Relaxed structures from a DFT study of AlH3(N(CH3)3) adsorbed on Al/Ni-terminated NiAl(110) precovered with 6.4 Cl per nm²

They can include metastable forms and reference structures, such as a clean host or a free molecule. Learned potentials proposed many of the starting structures, and made any amorphous part.

A slab (Al33C3Cl6H12NNi32), relaxed in rev-vdW-DF2 with the first 32 atoms held:
87
Lattice="9.9787 0 0 -3.3262 9.408 0 0 0 25" pbc="T T F"
Ni 0 0 6
Al 2.495 0 6
Ni 4.989 0 6
Al 7.484 0 6
Al -0.832 2.352 6
Ni 1.663 2.352 6
Al 4.158 2.352 6
Ni 6.652 2.352 6
Ni -1.663 4.704 6
Al 0.832 4.704 6
Ni 3.326 4.704 6
Al 5.821 4.704 6
Al -2.495 7.056 6
Ni 0 7.056 6
Al 2.495 7.056 6
Ni 4.989 7.056 6
Al 0.832 1.176 8.037
Ni 3.326 1.176 8.037
Al 5.821 1.176 8.037
Ni 8.316 1.176 8.037
Ni 0 3.528 8.037
Al 2.495 3.528 8.037
Ni 4.989 3.528 8.037
Al 7.484 3.528 8.037
Al -0.832 5.88 8.037
Ni 1.663 5.88 8.037
Al 4.158 5.88 8.037
Ni 6.653 5.88 8.037
Ni -1.663 8.232 8.037
Al 0.832 8.232 8.037
Ni 3.326 8.232 8.037
Al 5.821 8.232 8.037
Al 7.482 0.033 10.025
Al -0.83 2.352 10.048
Al 4.146 2.374 9.992
Al 0.815 4.706 10.025
Al 5.809 4.71 10.022
Al 2.488 7.063 10.008
Al 7.483 7.053 10.03
Al -0.849 9.393 10.025
Ni 4.977 0.031 10.077
Ni 1.631 2.353 10.094
Ni 6.67 2.384 10.1
Ni 3.33 4.726 10.1
Ni 8.313 4.678 10.102
Ni -0.003 7.037 10.109
Ni 4.984 7.091 10.123
Ni 6.611 9.382 10.147
Ni 3.334 1.194 11.869
Ni 4.971 3.536 11.936
Ni 1.634 5.919 11.923
Ni 6.61 5.869 11.91
Ni 3.332 8.241 11.867
Ni 8.291 1.249 12.023
Ni -1.687 8.211 11.952
Al 0.875 1.117 12.097
Al 5.839 1.183 12.094
Ni -0.046 3.57 12.057
Al 2.41 3.566 12.055
Al 0.805 8.275 12.121
Al 7.393 3.593 12.248
Al -0.848 5.87 12.155
Al 4.171 5.886 12.18
Al 5.785 8.25 12.296
H 8.206 0.928 13.557
H 0.275 3.724 13.588
H 0.785 1.229 13.774
Cl 3.577 2.639 13.858
Al -0.658 2.238 14.036
Cl 2.719 5.833 14.025
Cl 2.217 9.158 14
Cl -0.863 7.241 14.065
Cl 5.742 7.711 14.476
Cl 7.461 3.573 14.694
H 0.778 0.029 15.72
H 1.889 1.432 15.674
N -0.159 1.92 16.018
H 1.058 3.661 16.104
C 1.011 1.002 16.17
H 8.415 0.35 16.276
C 0.198 3.231 16.636
H -0.652 3.919 16.568
C 8.669 1.31 16.747
H 7.804 1.98 16.707
H 1.219 0.876 17.245
H 0.465 3.073 17.694
H 8.958 1.139 17.797

A slab (Al33C3Cl6H12NNi32), relaxed in rev-vdW-DF2 with the first 32 atoms held:
87
Lattice="9.9787 0 0 -3.3262 9.408 0 0 0 25" pbc="T T F"
Ni 0 0 6
Al 2.495 0 6
Ni 4.989 0 6
Al 7.484 0 6
Al -0.832 2.352 6
Ni 1.663 2.352 6
Al 4.158 2.352 6
Ni 6.652 2.352 6
Ni -1.663 4.704 6
Al 0.832 4.704 6
Ni 3.326 4.704 6
Al 5.821 4.704 6
Al -2.495 7.056 6
Ni 0 7.056 6
Al 2.495 7.056 6
Ni 4.989 7.056 6
Al 0.832 1.176 8.037
Ni 3.326 1.176 8.037
Al 5.821 1.176 8.037
Ni 8.316 1.176 8.037
Ni 0 3.528 8.037
Al 2.495 3.528 8.037
Ni 4.989 3.528 8.037
Al 7.484 3.528 8.037
Al -0.832 5.88 8.037
Ni 1.663 5.88 8.037
Al 4.158 5.88 8.037
Ni 6.653 5.88 8.037
Ni -1.663 8.232 8.037
Al 0.832 8.232 8.037
Ni 3.326 8.232 8.037
Al 5.821 8.232 8.037
Al 2.495 0 10.048
Al 4.16 2.318 10.025
Al -0.812 2.367 10.026
Al 0.832 4.705 10.029
Al 5.829 4.695 10.008
Al 2.509 7.05 10.021
Al -2.478 7.052 10.025
Al 4.171 9.385 9.992
Ni 6.667 2.32 10.077
Ni -1.659 4.721 10.11
Ni 3.333 4.667 10.121
Ni 4.986 7.031 10.101
Ni 0.004 7.081 10.102
Ni -3.291 9.406 10.094
Ni 1.647 9.374 10.099
Ni 1.707 2.379 10.15
Ni 8.311 1.156 11.869
Ni 4.982 3.517 11.867
Ni 6.681 5.838 11.923
Ni 1.707 5.888 11.907
Ni 3.346 8.221 11.935
Ni 3.355 1.1 12.024
Ni 0.026 3.549 11.955
Al 0.791 1.235 12.099
Al 5.805 1.168 12.093
Al 7.512 3.482 12.12
Ni -1.616 8.189 12.055
Al 5.907 8.192 12.054
Al -0.815 5.889 12.155
Al 4.143 5.872 12.18
Al 0.925 8.164 12.245
Al 2.532 3.511 12.306
H 3.442 1.411 13.561
H -1.941 8.031 13.583
H 0.882 1.122 13.776
Cl 4.739 9.116 13.858
Al 2.32 0.108 14.034
Cl 6.113 2.602 14
Cl 5.599 5.922 14.025
Cl -0.783 4.524 14.066
Cl 2.588 4.011 14.494
Cl 0.856 8.176 14.687
H -0.23 0.909 15.671
H 0.896 2.3 15.741
N 1.811 0.395 16.017
H -2.751 8.074 16.061
C 0.65 1.324 16.177
H 3.231 1.944 16.315
H -1.047 7.789 16.529
C -1.89 8.485 16.607
H 3.82 0.302 16.726
C 2.962 0.981 16.769
H 0.438 1.437 17.253
H -2.163 8.623 17.666
H 2.663 1.137 17.818

A slab (Al33C3Cl6H12NNi32), relaxed in rev-vdW-DF2 with the first 32 atoms held:
87
Lattice="9.9787 0 0 -3.3262 9.408 0 0 0 25" pbc="T T F"
Ni 0 0 6
Al 2.495 0 6
Ni 4.989 0 6
Al 7.484 0 6
Al -0.832 2.352 6
Ni 1.663 2.352 6
Al 4.158 2.352 6
Ni 6.652 2.352 6
Ni -1.663 4.704 6
Al 0.832 4.704 6
Ni 3.326 4.704 6
Al 5.821 4.704 6
Al -2.495 7.056 6
Ni 0 7.056 6
Al 2.495 7.056 6
Ni 4.989 7.056 6
Al 0.832 1.176 8.037
Ni 3.326 1.176 8.037
Al 5.821 1.176 8.037
Ni 8.316 1.176 8.037
Ni 0 3.528 8.037
Al 2.495 3.528 8.037
Ni 4.989 3.528 8.037
Al 7.484 3.528 8.037
Al -0.832 5.88 8.037
Ni 1.663 5.88 8.037
Al 4.158 5.88 8.037
Ni 6.653 5.88 8.037
Ni -1.663 8.232 8.037
Al 0.832 8.232 8.037
Ni 3.326 8.232 8.037
Al 5.821 8.232 8.037
Al 7.492 0.01 10.044
Al 4.165 2.353 9.991
Al 0.826 4.679 10.008
Al 5.819 4.714 9.998
Al -2.488 7.06 10.026
Al 2.499 7.068 10
Ni 4.975 0.013 10.094
Al -0.82 2.331 10.051
Ni 1.649 2.33 10.114
Ni 6.686 2.366 10.091
Ni -1.649 4.687 10.086
Ni 3.331 4.708 10.075
Ni -0.005 7.045 10.102
Ni 4.991 7.104 10.117
Al -0.847 9.398 10.061
Ni 6.623 9.379 10.203
Ni 1.637 5.892 11.842
Ni 3.348 1.244 11.943
Ni 5.002 3.557 11.874
Ni 6.613 5.869 11.888
Ni 3.32 8.198 11.931
Ni -0.037 3.538 12.029
Ni -1.698 8.182 11.99
Al 5.881 1.165 12.073
Ni 8.286 1.225 12.056
Al 2.454 3.566 12.082
Al -0.816 5.841 12.138
Al 4.176 5.854 12.134
Al 0.784 8.257 12.116
Al 0.913 1.116 12.165
Al 7.429 3.598 12.186
Al 5.773 8.233 12.347
H 8.125 0.976 13.595
H 0.242 3.738 13.559
H 0.758 1.238 13.833
Cl 4.582 1.992 13.846
Al -0.681 2.269 14.042
Cl 2.811 4.957 14.031
Cl 2.142 8.253 13.986
Cl -1.117 7.053 14.068
Cl 5.616 7.749 14.536
Cl 7.479 3.651 14.648
H 1.879 1.543 15.701
H 0.788 0.126 15.781
N -0.176 2.01 16.036
H 1.017 3.767 16.101
C 1.006 1.112 16.208
H 8.419 0.424 16.321
H -0.7 4.012 16.542
C 0.158 3.336 16.633
H 7.781 2.057 16.706
C 8.655 1.399 16.771
H 1.219 1.014 17.286
H 0.415 3.202 17.696
H 8.936 1.26 17.828

A slab (Al33C3Cl6H12NNi32), relaxed in rev-vdW-DF2 with the first 32 atoms held:
87
Lattice="9.9787 0 0 -3.3262 9.408 0 0 0 25" pbc="T T F"
Ni 0 0 6
Al 2.495 0 6
Ni 4.989 0 6
Al 7.484 0 6
Al -0.832 2.352 6
Ni 1.663 2.352 6
Al 4.158 2.352 6
Ni 6.652 2.352 6
Ni -1.663 4.704 6
Al 0.832 4.704 6
Ni 3.326 4.704 6
Al 5.821 4.704 6
Al -2.495 7.056 6
Ni 0 7.056 6
Al 2.495 7.056 6
Ni 4.989 7.056 6
Al 0.832 1.176 8.037
Ni 3.326 1.176 8.037
Al 5.821 1.176 8.037
Ni 8.316 1.176 8.037
Ni 0 3.528 8.037
Al 2.495 3.528 8.037
Ni 4.989 3.528 8.037
Al 7.484 3.528 8.037
Al -0.832 5.88 8.037
Ni 1.663 5.88 8.037
Al 4.158 5.88 8.037
Ni 6.653 5.88 8.037
Ni -1.663 8.232 8.037
Al 0.832 8.232 8.037
Ni 3.326 8.232 8.037
Al 5.821 8.232 8.037
Al 2.493 0.001 10.047
Al 4.159 2.319 10.025
Al -0.814 2.368 10.026
Al 0.831 4.707 10.029
Al 5.827 4.696 10.009
Al -2.48 7.053 10.025
Al 2.506 7.05 10.022
Al 4.169 9.386 9.992
Ni 0.032 0 10.093
Ni 6.664 2.321 10.076
Ni 1.705 2.38 10.149
Ni -1.661 4.723 10.109
Ni 3.331 4.668 10.122
Ni 4.984 7.033 10.101
Ni 0.001 7.082 10.102
Ni 1.645 9.375 10.1
Ni 8.308 1.158 11.869
Ni 4.98 3.519 11.868
Ni 6.679 5.84 11.923
Ni 1.703 5.89 11.909
Ni 3.342 8.224 11.937
Ni 3.351 1.101 12.023
Ni 0.023 3.551 11.954
Al 0.787 1.236 12.097
Al 5.801 1.169 12.093
Al 7.51 3.484 12.12
Ni -1.619 8.192 12.055
Al 5.904 8.194 12.053
Al -0.818 5.891 12.155
Al 4.141 5.874 12.18
Al 0.921 8.166 12.248
Al 2.53 3.512 12.305
H 3.44 1.414 13.559
H -1.944 8.035 13.583
H 0.879 1.128 13.774
Cl 4.733 9.116 13.856
Al 2.317 0.112 14.037
Cl 6.103 2.602 13.999
Cl 5.593 5.923 14.026
Cl -0.793 4.527 14.067
Cl 2.582 4.011 14.494
Cl 0.848 8.185 14.695
H -0.247 0.923 15.65
H 0.885 2.307 15.748
N 1.787 0.395 16.016
H -2.787 8.083 16.032
C 0.629 1.328 16.171
H 3.21 1.935 16.346
H -1.089 7.78 16.512
C -1.928 8.481 16.589
H 3.785 0.285 16.751
C 2.931 0.968 16.788
H 0.403 1.431 17.245
H -2.208 8.611 17.647
H 2.619 1.118 17.834

A slab (Al33C3Cl6H12NNi32), relaxed in rev-vdW-DF2 with the first 32 atoms held:
87
Lattice="9.9787 0 0 -3.3262 9.408 0 0 0 27.5" pbc="T T F"
Ni 0 0 6
Al 2.495 0 6
Ni 4.989 0 6
Al 7.484 0 6
Al -0.832 2.352 6
Ni 1.663 2.352 6
Al 4.158 2.352 6
Ni 6.652 2.352 6
Ni -1.663 4.704 6
Al 0.832 4.704 6
Ni 3.326 4.704 6
Al 5.821 4.704 6
Al -2.495 7.056 6
Ni 0 7.056 6
Al 2.495 7.056 6
Ni 4.989 7.056 6
Al 0.832 1.176 8.037
Ni 3.326 1.176 8.037
Al 5.821 1.176 8.037
Ni 8.316 1.176 8.037
Ni 0 3.528 8.037
Al 2.495 3.528 8.037
Ni 4.989 3.528 8.037
Al 7.484 3.528 8.037
Al -0.832 5.88 8.037
Ni 1.663 5.88 8.037
Al 4.158 5.88 8.037
Ni 6.653 5.88 8.037
Ni -1.663 8.232 8.037
Al 0.832 8.232 8.037
Ni 3.326 8.232 8.037
Al 5.821 8.232 8.037
Al 9.14 2.35 10.04
Al 0.845 4.728 10.033
Al 5.846 4.682 10.014
Al -2.492 7.075 10.004
Al 2.507 7.059 10.004
Al 4.139 9.402 10.039
Ni 0.008 0 10.105
Al 2.489 0.014 10.064
Al 4.147 2.33 10.061
Ni 6.647 2.319 10.126
Ni 1.649 2.364 10.142
Ni -1.648 4.739 10.108
Ni 3.338 4.687 10.09
Ni 4.98 7.041 10.079
Ni 0.015 7.07 10.065
Ni 1.644 9.391 10.071
Ni 0.031 3.554 11.914
Ni 5.005 3.553 11.933
Ni 6.688 5.879 11.904
Ni 1.696 5.971 11.949
Ni 8.283 1.152 11.959
Ni -1.674 8.206 11.984
Ni 3.271 8.229 11.986
Ni 3.317 1.153 12.051
Al 7.491 3.537 12.142
Al 4.232 5.811 12.084
Al -0.769 5.903 12.139
Al 0.757 8.282 12.136
Al 5.737 8.254 12.064
Al 5.824 1.131 12.192
Al 0.836 1.164 12.174
Al 2.48 3.568 12.151
Cl 3.053 6.668 13.894
Cl 6.873 7.286 13.856
Cl 9.451 1.136 14.037
Cl 6.087 2.794 14.007
Cl -0.742 4.517 14.025
Cl 2.773 2.395 14.093
H 0.447 9.25 15.705
H -1.342 9.147 15.85
H 0.636 6.866 15.916
H -1.146 6.7 16.087
C -0.396 9.252 16.409
C -0.198 6.853 16.63
H 2.928 0.795 16.958
H 2.592 8.365 17.174
H -0.047 6.029 17.339
N -0.23 8.136 17.367
H -2.32 8.008 17.794
C -1.362 8.132 18.326
Al 1.542 8.385 18.407
H -1.368 9.08 18.878
H -1.227 7.308 19.036
H 4.598 0.407 19.088
H 1.509 7.078 19.34

A slab (Al32Cl6Ni32), relaxed in rev-vdW-DF2 with the first 32 atoms held:
70
Lattice="9.9787 0 0 -3.3262 9.408 0 0 0 25" pbc="T T F"
Ni 0 0 6
Al 2.495 0 6
Ni 4.989 0 6
Al 7.484 0 6
Al -0.832 2.352 6
Ni 1.663 2.352 6
Al 4.158 2.352 6
Ni 6.652 2.352 6
Ni -1.663 4.704 6
Al 0.832 4.704 6
Ni 3.326 4.704 6
Al 5.821 4.704 6
Al -2.495 7.056 6
Ni 0 7.056 6
Al 2.495 7.056 6
Ni 4.989 7.056 6
Al 0.832 1.176 8.037
Ni 3.326 1.176 8.037
Al 5.821 1.176 8.037
Ni 8.316 1.176 8.037
Ni 0 3.528 8.037
Al 2.495 3.528 8.037
Ni 4.989 3.528 8.037
Al 7.484 3.528 8.037
Al -0.832 5.88 8.037
Ni 1.663 5.88 8.037
Al 4.158 5.88 8.037
Ni 6.653 5.88 8.037
Ni -1.663 8.232 8.037
Al 0.832 8.232 8.037
Ni 3.326 8.232 8.037
Al 5.821 8.232 8.037
Ni -0.001 0.01 10.027
Al 4.148 2.328 10.004
Ni 1.635 2.378 10.04
Al 9.136 2.362 10.019
Al 5.819 4.709 10.039
Al -2.468 7.056 10.017
Al -0.835 9.406 9.993
Al 4.16 9.402 9.993
Ni 6.646 2.333 10.096
Ni -1.67 4.725 10.13
Al 0.826 4.713 10.064
Ni 3.326 4.676 10.141
Al 2.515 7.046 10.065
Ni 0.05 7.077 10.128
Ni 5.009 7.074 10.115
Ni 1.652 9.362 10.117
Ni 3.289 1.119 11.896
Ni 8.315 1.178 11.892
Ni 4.919 3.488 11.889
Ni 6.702 5.906 11.936
Ni -1.609 8.265 11.921
Ni 3.358 8.284 11.945
Ni 0.001 3.431 11.955
Ni 1.648 5.92 11.985
Al 0.867 1.157 12.132
Al 5.768 1.17 12.107
Al 5.958 8.239 12.111
Al 2.487 3.455 12.2
Al 7.473 3.509 12.162
Al -0.838 5.922 12.183
Al 4.15 5.885 12.169
Al 0.847 8.234 12.453
Cl 4.635 9.139 13.819
Cl 5.884 2.621 13.969
Cl -0.99 4.323 13.986
Cl 2.289 4.897 14.025
Cl 5.566 5.968 14.004
Cl 0.924 8.447 14.628
